Relaxed structures: P-3m1 SnSe2(0001) on C2/m Gd3BiO3(001)

4 cells of SnSe2(0001) on 2 of Gd3BiO3(001), with [11-20] along [010]; the film is strained by +2.6% and −0.7% in the plane and −0.6% along its normal. The learned potential PET-MAD placed the film on the substrate, for up to three pairs of terminations. DFT then relaxed up to 6 Å on each side of the interface, with the rest of the substrate held and the rest of the film rigid, and the same atoms of each slab alone.

The interface (12 Bi, 36 Gd, 36 O, 32 Se and 16 Sn atoms), relaxed in r2SCAN+rVV10:
132
Lattice="3.9347 0 0 0 13.1956 0 0 0 67.2" pbc="T T F"
Gd 0.001 1.031 7.005
O 1.968 1.95 6.982
Gd 1.968 7.629 7.005
O 0.001 8.548 6.982
Bi 0.001 5.165 7.742
Bi 1.968 11.762 7.742
Gd 1.968 2.949 8.954
Gd 0 9.547 8.954
O 0.001 1.729 9.169
O 1.968 8.327 9.169
Gd 1.964 6.307 10.224
Gd 3.931 12.905 10.224
O 1.967 4.032 10.993
O 3.934 10.63 10.993
O 3.934 6.43 11.327
O 1.967 13.028 11.327
Gd 0 4.159 12.155
Gd 1.967 10.757 12.155
O 0 2.176 13.168
O 1.967 8.774 13.168
Gd 1.967 1.044 13.265
Gd 0 7.641 13.265
Bi 1.967 5.292 14.458
Bi 0 11.889 14.458
O 1.967 1.715 15.382
O 0 8.313 15.382
Gd 0 2.79 15.705
Gd 1.967 9.388 15.705
Gd 1.967 0.069 16.946
Gd 0 6.667 16.946
O 0 1.144 17.269
O 1.967 7.742 17.269
Bi 1.967 4.165 18.193
Bi 0 10.763 18.193
Gd 0 1.815 19.386
Gd 1.967 8.413 19.386
O 1.967 0.683 19.483
O 0 7.281 19.483
Gd 0 5.298 20.496
Gd 1.967 11.896 20.496
O 0 3.002 21.378
O 1.967 9.6 21.378
O 1.967 5.502 21.629
O 0 12.1 21.629
Gd 1.967 3.206 22.51
Gd 0 9.804 22.51
O 1.967 1.223 23.523
O 0 7.821 23.523
Gd 0 0.091 23.621
Gd 1.967 6.689 23.621
Bi 0 4.339 24.814
Bi 1.967 10.937 24.814
O 0 0.762 25.738
O 1.967 7.36 25.738
Gd 1.967 1.837 26.061
Gd 0 8.435 26.061
Gd 1.967 5.714 27.302
Gd 0 12.312 27.302
O 1.967 0.191 27.625
O 0 6.789 27.625
Bi 0 3.212 28.549
Bi 1.967 9.81 28.549
Gd 1.967 0.862 29.741
Gd 0 7.46 29.741
O 1.967 6.328 29.839
O 0 12.926 29.839
Gd 1.967 4.345 30.852
Gd 0 10.943 30.852
O 1.972 2.062 31.715
O 3.93 8.66 31.715
O 3.928 4.516 31.976
O 1.974 11.114 31.977
Gd 0.009 2.253 32.842
Gd 1.958 8.851 32.842
O 0.07 0.251 33.804
O 1.896 6.849 33.803
Gd 3.861 5.743 33.99
Gd 2.039 12.341 33.991
Bi 1.903 3.421 35.309
Bi 0.062 10.019 35.309
O 3.812 6.552 35.99
O 2.087 13.149 35.992
Gd 0.11 0.801 36.349
Gd 1.855 7.399 36.347
Se 1.12 5.543 38.732
Se 0.83 12.141 38.734
Se 2.962 2.133 38.776
Se 2.921 8.733 38.777
Sn 0.9 1.048 40.449
Sn 3.008 4.416 40.352
Sn 1.047 7.646 40.447
Sn 2.874 11.014 40.355
Se 1.049 3.297 41.896
Se 0.899 9.894 41.897
Se 3.017 6.579 41.98
Se 2.865 13.178 41.982
Se 2.938 2.265 44.961
Se 0.971 5.564 44.961
Se 2.938 8.863 44.961
Se 0.971 12.161 44.961
Sn 0.968 1.161 46.527
Sn 2.936 4.46 46.527
Sn 0.968 7.758 46.527
Sn 2.936 11.057 46.527
Se 2.937 0.053 48.091
Se 0.969 3.352 48.091
Se 2.937 6.651 48.091
Se 0.969 9.95 48.091
Se 2.938 2.265 51.142
Se 0.971 5.564 51.142
Se 2.938 8.863 51.142
Se 0.971 12.161 51.142
Sn 0.968 1.161 52.708
Sn 2.936 4.46 52.708
Sn 0.968 7.758 52.708
Sn 2.936 11.057 52.708
Se 2.937 0.053 54.272
Se 0.969 3.352 54.272
Se 2.937 6.651 54.272
Se 0.969 9.95 54.272
Se 2.943 2.257 57.282
Se 0.976 5.556 57.282
Se 2.943 8.855 57.282
Se 0.976 12.154 57.282
Sn 0.975 1.153 58.844
Sn 2.942 4.452 58.844
Sn 0.975 7.751 58.844
Sn 2.942 11.05 58.844
Se 2.942 0.05 60.395
Se 0.974 3.349 60.395
Se 2.942 6.648 60.395
Se 0.974 9.947 60.395

The strained slab of P-3m1 SnSe2(0001) alone (32 Se and 16 Sn atoms), relaxed in r2SCAN+rVV10:
48
Lattice="3.9347 0 0 0 13.1956 0 0 0 34.56" pbc="T T F"
Se 2.933 2.234 6.501
Se 0.965 5.533 6.501
Se 2.933 8.832 6.501
Se 0.965 12.131 6.5
Sn 0.967 1.13 8.056
Sn 2.934 4.428 8.056
Sn 0.967 7.728 8.056
Sn 2.934 11.027 8.056
Se 2.932 0.027 9.618
Se 0.964 3.326 9.618
Se 2.932 6.625 9.618
Se 0.964 9.924 9.618
Se 2.927 2.227 12.625
Se 0.959 5.526 12.625
Se 2.927 8.825 12.625
Se 0.959 12.124 12.625
Sn 0.957 1.123 14.192
Sn 2.924 4.422 14.192
Sn 0.957 7.721 14.192
Sn 2.924 11.02 14.192
Se 2.925 0.016 15.755
Se 0.958 3.315 15.755
Se 2.925 6.614 15.755
Se 0.958 9.912 15.755
Se 2.927 2.227 18.806
Se 0.959 5.526 18.806
Se 2.927 8.825 18.806
Se 0.959 12.124 18.806
Sn 0.957 1.123 20.373
Sn 2.924 4.422 20.373
Sn 0.957 7.721 20.373
Sn 2.924 11.02 20.373
Se 2.925 0.016 21.936
Se 0.958 3.315 21.936
Se 2.925 6.614 21.936
Se 0.958 9.912 21.936
Se 2.932 2.22 24.946
Se 0.964 5.519 24.946
Se 2.932 8.818 24.946
Se 0.964 12.116 24.946
Sn 0.963 1.116 26.508
Sn 2.931 4.415 26.508
Sn 0.963 7.714 26.508
Sn 2.931 11.013 26.508
Se 2.93 0.013 28.06
Se 0.962 3.312 28.06
Se 2.93 6.61 28.06
Se 0.962 9.909 28.06
